Relaxed structures from a DFT study of interstitial H near the interface of monoclinic HfO2(001) on amorphous SiO2

They can include metastable forms and reference structures, such as a clean host or a free molecule. Learned potentials proposed many of the starting structures, and made any amorphous part.

A periodic cell (HHf100O356Si78, net moment 1 μB), relaxed in HSE06:
535
Lattice="11.5873 11.5557 0 -11.3424 11.5557 0 0 0 26.6217" pbc="T T T"
O -0.967 1.831 0.111
O 0.528 4.081 0.057
O 2.877 8.646 0.086
O -3.524 8.838 0.104
O 7.943 8.838 0.109
O -8.01 11.329 0.098
O 3.451 11.327 0.087
O -0.845 13.39 0.108
O 0.649 15.64 0.055
O 3 20.205 0.091
O 1.183 6.735 0.217
O 1.305 18.295 0.216
O -5.186 15.713 0.318
O 6.281 15.712 0.31
O -1.83 5.298 0.526
O 0.588 9.307 0.51
O -8.561 13.858 0.517
O 2.903 13.857 0.513
O -1.709 16.856 0.529
O 0.712 20.866 0.516
O -3.885 11.82 0.619
O 7.576 11.819 0.619
O 5.461 7.027 0.748
Hf -5.773 11.411 0.677
Hf 5.686 11.409 0.682
O -6.009 7.025 0.753
Hf 3.554 6.789 0.945
Hf 3.67 18.345 0.945
Hf -1.467 9.018 0.973
Hf -1.343 20.574 0.979
Hf 0.783 2.235 1.227
Hf 0.906 13.793 1.223
Hf -3.707 4.491 1.252
Hf -3.585 16.047 1.258
Hf 9.242 12.347 1.409
Hf -2.219 12.35 1.41
Hf -6.617 14.754 1.398
Hf 4.848 14.756 1.39
Hf 2.403 10.103 1.547
Hf 0.129 5.588 1.589
Hf -9.059 10.103 1.556
Hf 0.25 17.147 1.589
Hf -4.645 7.999 1.677
Hf 6.824 7.994 1.681
O 3.62 4.913 1.766
O -10.147 11.875 1.784
O 1.313 11.873 1.775
O -3.031 14.246 1.821
O 8.434 14.245 1.818
O 3.736 16.466 1.757
O -5.613 9.739 1.888
O 5.863 9.736 1.892
O -0.837 7.356 2.006
O -0.714 18.913 2.013
O -1.339 10.695 2.399
O 10.125 10.694 2.402
O -5.873 13.009 2.366
O 5.591 13.011 2.361
O 0.908 3.779 2.547
O -3.723 6.173 2.463
O 1.029 15.336 2.544
O -3.598 17.726 2.473
O -8.182 8.36 2.567
O 3.282 8.359 2.561
O -0.644 1.748 2.743
O -2.849 8.672 2.719
O 8.617 8.669 2.728
O -0.522 13.306 2.739
O 1.669 6.27 2.831
O -7.613 10.966 2.79
O 3.859 10.968 2.768
O -5.039 15.578 2.835
O 6.425 15.579 2.827
O 1.793 17.83 2.828
O -1.143 5.118 3.229
O -7.801 14.414 3.23
O 3.667 14.418 3.224
O -1.019 16.676 3.233
O 1.25 9.743 3.269
O -3.2 12.118 3.285
O 8.259 12.113 3.283
O 1.368 21.297 3.273
O -5.579 7.588 3.488
O 5.878 7.579 3.485
Hf 2.621 4.624 3.702
Hf -1.972 6.973 3.71
Hf -6.63 9.355 3.748
Hf 4.833 9.351 3.739
Hf -11.128 11.561 3.657
Hf 0.337 11.56 3.653
Hf -4.197 13.85 3.694
Hf 7.268 13.851 3.689
Hf 2.743 16.18 3.695
Hf -1.849 18.528 3.72
Hf -7.373 12.614 4.035
Hf 4.093 12.613 4.024
Hf 1.766 7.935 4.131
Hf -2.8 10.304 4.101
Hf 8.664 10.304 4.104
Hf 1.888 19.493 4.133
Hf -0.606 3.357 4.16
Hf -5.149 5.696 4.175
Hf -0.486 14.913 4.159
Hf -5.027 17.251 4.185
O -9.407 12.349 4.416
O 2.057 12.358 4.4
O -2.608 3.039 4.512
O 4.323 5.388 4.491
O -4.811 10.035 4.461
O 6.655 10.016 4.469
O -2.488 14.6 4.514
O 4.443 16.957 4.476
O -0.241 7.56 4.568
O -0.117 19.117 4.576
O -0.921 10.56 5.046
O 10.543 10.559 5.049
O -5.482 12.879 5.039
O 5.983 12.879 5.031
O 1.307 3.642 5.105
O -3.247 5.937 5.117
O 1.427 15.202 5.1
O -3.125 17.493 5.131
O -7.825 8.261 5.159
O 3.641 8.257 5.153
O -0.312 1.471 5.34
O 4.375 10.73 5.326
O -0.189 13.028 5.335
O 2.069 6.081 5.419
O -2.511 8.391 5.372
O -7.086 10.727 5.353
O -4.736 15.341 5.395
O 6.73 15.344 5.382
O 2.189 17.639 5.417
O -2.386 19.945 5.389
O 1.36 8.971 5.916
O -3.185 11.306 5.924
O 8.278 11.311 5.92
O -7.747 13.608 5.905
O 3.717 13.608 5.895
O 1.484 20.531 5.924
O -0.965 4.389 5.958
O -5.507 6.606 6.045
O -0.844 15.944 5.961
O 5.957 6.611 6.051
Hf 1.593 1.743 6.289
Hf -2.981 4.061 6.346
Hf -0.611 8.623 6.343
Hf -5.182 10.968 6.297
Hf 6.277 10.963 6.291
Hf 1.717 13.3 6.277
Hf 3.928 6.363 6.383
Hf -2.86 15.617 6.353
Hf 4.052 17.927 6.372
Hf -0.488 20.18 6.352
Hf -8.359 9.663 6.749
Hf 3.107 9.665 6.734
Hf -1.439 11.979 6.711
Hf 10.024 11.977 6.71
Hf -6.027 14.315 6.723
Hf 5.437 14.322 6.71
Hf 0.777 5.068 6.795
Hf -3.763 7.355 6.791
Hf 0.897 16.625 6.788
Hf -3.647 18.912 6.811
O -9.33 11.45 7.048
O 2.123 11.448 7.019
O -4.746 9.133 7.105
O 6.74 9.141 7.135
O -2.376 13.794 7.135
O 9.095 13.795 7.136
O 4.489 16.107 7.131
O 4.374 4.542 7.153
O -0.146 6.86 7.241
O -0.027 18.414 7.247
O -0.591 10.282 7.643
O -0.47 21.84 7.646
O 1.651 3.355 7.716
O -5.134 12.611 7.662
O 6.327 12.616 7.653
O 1.771 14.916 7.709
O -2.894 5.661 7.767
O -7.463 7.966 7.768
O 3.998 7.97 7.757
O -2.767 17.21 7.792
O -6.679 10.524 7.935
O 4.782 10.528 7.883
O 0.222 12.853 7.944
O 0.1 1.289 7.951
O 2.451 5.913 8.044
O -2.108 8.194 8.034
O -4.32 15.184 8.001
O 7.146 15.187 7.986
O 2.569 17.482 8.041
O -1.982 19.742 8.064
O 2.011 9.319 8.501
O -2.515 11.639 8.521
O 8.926 11.627 8.515
O -7.063 13.991 8.542
O 4.404 14.02 8.52
O 2.13 20.859 8.512
O -0.313 4.704 8.617
O -0.19 16.263 8.623
O -4.797 7.042 8.677
O 6.652 7.027 8.68
Hf -5.792 8.814 8.941
Hf -10.383 11.112 8.878
Hf 1.088 11.123 8.867
Hf -3.435 13.425 8.9
Hf 8.029 13.433 8.896
Hf 3.325 4.214 8.984
Hf 5.648 8.808 8.956
Hf 3.452 15.775 8.968
Hf -1.23 6.513 9.071
Hf -1.101 18.062 9.074
Hf -6.645 12.157 9.291
Hf 4.817 12.162 9.254
Hf 0.156 2.892 9.374
Hf -4.36 5.212 9.43
Hf -2.079 9.831 9.362
Hf 9.363 9.844 9.371
Hf 0.296 14.445 9.372
Hf -4.246 16.764 9.442
Hf 2.486 7.575 9.456
Hf 2.619 19.113 9.456
O 2.811 11.879 9.619
O -4.068 9.54 9.732
O -8.641 11.814 9.669
O 7.388 9.465 9.783
O -1.832 2.432 9.867
O 0.53 7.085 9.931
O -1.702 13.997 9.867
O -6.234 16.443 9.872
O 5.222 16.46 9.858
O 0.649 18.665 9.934
O -0.199 10.136 10.2
O -0.096 21.671 10.199
O 2.016 3.172 10.306
O -4.757 12.403 10.258
O 6.723 12.383 10.257
O 2.145 14.758 10.3
O -2.5 5.374 10.391
O -7.034 7.746 10.39
O 4.411 7.705 10.358
O 5.054 10.35 10.399
O -2.384 16.946 10.449
O -6.322 10.232 10.517
O -3.993 14.846 10.539
O 7.456 14.848 10.518
O 0.453 0.978 10.55
O 2.843 5.585 10.649
O 0.588 12.552 10.552
O 2.964 17.169 10.639
O -1.762 7.915 10.732
O -1.655 19.43 10.792
O 4.45 13.197 11.043
O 2.134 8.798 11.113
O 8.953 10.903 11.142
O -2.486 10.952 11.142
O -7.028 13.178 11.071
O 2.239 20.383 11.117
O -0.216 3.86 11.253
O -0.088 15.427 11.253
O -4.74 6.125 11.511
Hf 6.955 10.484 11.531
Hf 2.468 12.74 11.523
Hf -9.033 12.759 11.53
O -4.615 17.718 11.53
Hf -2.25 3.623 11.582
Hf 4.713 5.933 11.636
Hf -4.395 10.458 11.605
Hf -2.111 15.136 11.584
Hf 4.845 17.483 11.626
Hf 0.147 8.237 11.713
Hf 0.261 19.799 11.731
Hf -0.692 11.516 11.832
Hf 10.731 11.514 11.827
Hf -5.217 13.755 11.799
Hf 6.247 13.765 11.785
Hf 3.955 9.428 11.882
Hf -7.602 9.465 11.904
Hf 1.552 4.582 12.033
Hf 1.692 16.136 12.016
O -8.443 11.135 12.341
O 3.081 11.126 12.308
Hf -2.822 18.443 12.347
Hf -3.04 7.034 12.385
O -3.937 8.76 12.379
O -6.32 15.422 12.494
O 5.14 15.425 12.49
O 1.469 6.846 12.589
O 7.757 8.824 12.607
O 1.598 18.413 12.585
O -0.435 9.821 12.707
O -0.31 21.383 12.715
O 2.544 2.882 12.845
O -1.698 13.203 12.798
O 9.744 13.188 12.788
O 2.672 14.443 12.832
O -4.133 12.228 12.88
O 7.298 12.234 12.865
O 4.028 7.646 12.993
O -7.449 7.695 12.997
O -3.711 14.626 13.042
O 7.739 14.63 13.031
O -2.12 4.944 13.078
O -6.007 10.515 13.09
O 5.477 10.5 13.116
O -1.98 16.513 13.079
O -0.971 7.06 13.178
O -10.667 12.188 13.153
O 0.833 12.189 13.151
O -0.816 18.598 13.225
O 3.28 5.35 13.291
O 3.419 16.929 13.276
H 7.404 8.825 13.502
Si -7.348 14.682 13.542
Si 4.117 14.681 13.538
Si 2.726 6.852 13.599
O -6.55 13.172 13.593
O 4.901 13.171 13.586
Si -3.088 13.255 13.648
Si 8.353 13.253 13.63
Si 2.855 18.422 13.596
O 0.463 4.755 13.652
O 0.615 16.286 13.655
Si -0.88 5.569 13.934
Si -0.717 17.098 13.955
Si -6.311 11.625 14.23
Si 5.145 11.633 14.232
O 1.613 9.816 14.272
O -3.295 18.462 14.344
O 1.729 21.355 14.269
O -3.386 6.925 14.364
Si -10.655 11.251 14.459
Si 0.829 11.268 14.468
O 2.323 7.401 15.069
O -0.681 11.003 15.05
O 10.773 10.971 15.061
O -7.557 11.092 15.062
O 3.909 11.088 15.071
O -7.451 15.049 15.068
O 4.007 15.058 15.06
O 2.45 18.947 15.073
O -3.14 13.232 15.27
O 8.311 13.233 15.254
O -5.212 11.814 15.387
O 6.246 11.815 15.388
O -1.063 5.361 15.534
Si 1.631 8.794 15.538
O -0.923 16.864 15.544
Si 1.761 20.341 15.544
O 8.991 9.021 15.562
O -2.487 9.089 15.568
O -9.862 11.935 15.72
O 1.615 11.95 15.732
Si -3.231 7.647 15.776
Si -3.102 19.136 15.781
O 0.088 8.642 15.969
Si -1.1 9.76 16.013
O 0.222 20.176 15.985
Si -0.979 21.278 16.018
Si -4.45 12.944 16.235
Si 7.01 12.949 16.229
Si -8.574 11.133 16.296
Si 2.894 11.13 16.307
O 6.789 7.829 16.423
O -4.688 7.851 16.422
O -5.329 14.305 16.439
O 6.123 14.304 16.436
Si -6.727 15.141 16.492
Si 4.725 15.139 16.489
O -8.979 9.595 16.673
O 2.477 9.594 16.677
O 4.779 5.166 16.765
O 4.886 16.717 16.769
O -2.434 6.867 16.983
O -2.323 18.343 16.981
Si -1.209 5.823 17.072
Si -1.077 17.324 17.084
O -1.221 10.319 17.506
O 10.212 10.272 17.511
O -7.789 14.539 17.535
O 3.661 14.526 17.525
O 0.156 6.536 17.564
O -7.945 11.894 17.56
O 3.523 11.882 17.576
O 0.272 18.064 17.572
O -6.884 7.707 17.66
O 4.589 7.71 17.654
O -4.136 12.332 17.695
O 7.332 12.336 17.687
Si -5.374 8.312 17.79
Si 6.101 8.307 17.788
Si 4.207 6.151 17.922
O -5.137 9.898 17.879
O 6.351 9.891 17.865
Si 4.326 17.705 17.928
O 2.629 6 18.119
O 2.748 17.552 18.136
O -1.446 4.659 18.217
O -1.306 16.167 18.232
Si -8.261 13.259 18.377
Si 3.2 13.252 18.383
O 1.509 1.74 18.701
Si -4.424 11.083 18.716
Si 7.042 11.087 18.707
O 1.627 13.282 18.714
Si 1.203 6.35 18.769
Si 1.322 17.902 18.781
Si -1.391 10.584 19.073
Si 10.066 10.582 19.073
O 4.983 5.658 19.248
O -4.805 7.689 19.187
O 6.665 7.686 19.188
O 5.108 17.209 19.249
O -2.987 10.697 19.372
O 8.475 10.712 19.38
O -0.586 11.926 19.446
O 10.886 11.924 19.405
O 1.318 7.696 19.633
O 1.423 19.261 19.625
Si -0.752 4.365 19.685
O 0.663 5.154 19.712
O -7.363 13.276 19.701
O 4.099 13.283 19.706
Si -0.618 15.907 19.712
O 0.786 16.714 19.735
Si 0.391 1.465 19.842
O -0.709 9.384 19.924
O -5.504 11.39 19.873
O 5.95 11.388 19.854
Si 0.522 13.011 19.869
O -0.598 20.949 19.943
O -0.456 2.819 20.003
Si -5.319 6.426 20.052
Si 6.145 6.425 20.053
O -0.31 14.371 20.051
O -4.082 5.445 20.32
O -3.961 16.998 20.322
Si 0.73 8.903 20.499
O -9.638 10.104 20.456
O 1.834 10.099 20.458
Si 0.845 20.464 20.503
Si -6.518 12.335 20.691
Si 4.951 12.336 20.686
O -1.667 4.861 20.926
O -1.548 16.415 20.934
O -10.156 12.537 21.189
O 1.326 12.528 21.209
O -6.002 6.818 21.477
O 5.462 6.819 21.477
O -5.51 13.266 21.526
O 5.968 13.263 21.516
Si -3.134 5.009 21.552
Si -9.263 11.222 21.58
Si 2.217 11.21 21.588
O -7.66 11.532 21.552
O 3.819 11.524 21.552
Si -3.016 16.563 21.557
O 5.352 15.747 21.985
O -6.114 15.751 21.991
O 0.548 8.467 22.052
O 7.875 15.146 22.147
O 0.675 20.022 22.055
O -3.593 15.145 22.151
Si -5.094 14.554 22.38
Si 6.375 14.552 22.373
Si 5.033 5.7 22.565
Si 5.157 17.251 22.561
O -3.169 6.189 22.684
O -3.052 17.745 22.687
O -9.749 10.599 23.017
O 1.737 10.581 23.023
O 3.541 5.824 23.103
O 3.665 17.375 23.101
Si 0.753 9.318 23.41
Si 0.87 20.881 23.41
O -5.462 5.837 23.848
O -5.281 14.032 23.91
O 6.181 14.03 23.902
O -5.343 17.399 23.852
O -0.566 21.363 23.949
Si -4.069 6.607 23.983
O -0.677 9.814 23.95
Si -3.948 18.166 23.987
O -4.347 8.169 24.249
O 7.12 8.172 24.252
O 10.261 12.249 24.337
O -1.207 12.253 24.334
O -0.227 2.977 24.423
O 1.707 4.67 24.364
O -0.108 14.538 24.421
O 1.83 16.228 24.364
O -3.176 10.404 24.49
O 8.283 10.41 24.497
Si 3.215 5.172 24.559
O 1.332 8.39 24.597
O -7.81 12.988 24.594
O 3.653 12.991 24.588
Si 3.339 16.729 24.559
O 1.457 19.962 24.6
O -0.753 5.493 24.761
Si -1.651 10.761 24.8
Si 9.81 10.759 24.803
O -0.632 17.053 24.762
Si -6.535 13.988 24.905
Si 4.93 13.988 24.901
O -7.201 15.446 24.929
O 4.264 15.446 24.932
Si 0.332 4.351 25.069
Si 0.453 15.911 25.069
Si -0.368 1.606 25.215
Si -0.248 13.165 25.21
O -3.315 6.028 25.298
Si -4.186 9.412 25.291
Si 7.278 9.413 25.298
O -3.193 17.586 25.3
O 3.445 6.216 25.708
O -5.512 10.202 25.713
O 5.948 10.197 25.72
O -10.209 12.63 25.682
O 1.254 12.633 25.674
O 3.567 17.776 25.706
Si -1.779 6.209 25.776
Si -1.657 17.767 25.779
O -1.32 7.714 26.012
Si -8.574 12.654 25.987
Si 2.889 12.654 25.98
O -1.196 19.271 26.017
Si 1.38 8.212 26.195
Si 1.502 19.774 26.197
O -1.49 10.758 26.417
O 9.974 10.758 26.42
O -6.133 13.39 26.376
O 5.33 13.387 26.371
